Relaxed structures: In0.75Al0.25As/InAs on In0.75Al0.25As(001)

Each layer is strained to the substrate's lattice, and an alloy is one quasirandom cell.

A superlattice of the two layers (Al5As48In43), relaxed in r2SCAN:
96
Lattice="8.4584 0 0 0 8.4584 0 0 0 36.5319" pbc="T T T"
In 0.003 4.232 0.74
Al 4.226 4.233 0.7
In 0.003 8.456 0.736
In 4.227 8.456 0.684
As 6.22 4.234 2.146
As 2.239 4.241 2.162
As 6.319 8.454 2.237
As 2.14 8.445 2.252
In 2.184 2.135 3.737
In 6.276 2.136 3.731
In 6.278 6.322 3.747
In 2.186 6.321 3.783
As 8.456 2.125 5.168
As 8.442 6.334 5.213
As 4.233 2.116 5.389
As 4.256 6.342 5.433
Al 4.248 0.02 6.737
In 8.431 0.021 6.725
Al 4.248 4.21 6.732
In 8.43 4.21 6.724
As 2.22 0.001 8.121
As 2.212 4.227 8.094
As 6.227 0.102 8.215
As 6.237 4.127 8.189
Al 6.286 2.132 9.646
In 2.177 6.328 9.646
In 6.286 6.33 9.643
In 2.169 2.13 9.651
As 8.356 2.116 10.999
As 0.001 6.346 11.093
As 4.333 2.215 11.169
As 4.233 6.245 11.266
In 4.248 0.025 12.644
In 8.437 0.028 12.595
Al 4.249 4.207 12.64
In 8.44 4.205 12.596
As 2.206 4.205 14.032
As 2.1 0.019 14.131
As 6.253 4.223 14.076
As 6.357 0.004 14.176
In 2.131 6.315 15.617
In 2.129 2.14 15.656
In 6.331 2.141 15.673
In 6.333 6.315 15.662
As 0.006 2.136 17.19
As 4.225 2.119 17.222
As 0.014 6.321 17.172
As 4.218 6.338 17.204
In 0.005 8.454 18.711
In 0.005 4.233 18.751
In 4.225 4.232 18.765
In 4.225 8.455 18.753
As 2.111 4.231 20.304
As 6.349 4.232 20.295
As 2.103 8.456 20.286
As 6.356 8.455 20.277
In 2.111 2.11 21.838
In 6.349 2.11 21.831
In 2.111 6.348 21.841
In 6.349 6.347 21.836
As 4.232 2.112 23.376
As 8.457 2.113 23.386
As 4.231 6.346 23.379
As 8.457 6.345 23.388
In 0 0 24.931
In 4.231 0 24.926
In 0 4.229 24.931
In 4.231 4.229 24.925
As 2.117 0 26.472
As 6.343 0 26.474
As 2.116 4.229 26.476
As 6.344 4.229 26.477
In 2.114 2.112 28.021
In 6.345 2.112 28.022
In 2.114 6.347 28.021
In 6.345 6.347 28.022
As 0.001 2.104 29.572
As 4.23 2.11 29.565
As 4.23 6.348 29.565
As 0.001 6.354 29.573
In 0 0.001 31.142
In 4.23 0 31.118
In 0 4.229 31.103
In 4.23 4.229 31.102
As 2.114 4.23 32.641
As 6.345 4.229 32.644
As 2.13 0 32.683
As 6.33 0 32.685
In 2.135 2.134 34.208
In 6.325 2.134 34.213
In 2.135 6.324 34.21
In 6.325 6.324 34.212
As 0.004 2.116 35.731
As 0.002 6.343 35.726
As 4.227 2.223 35.797
As 4.228 6.237 35.792
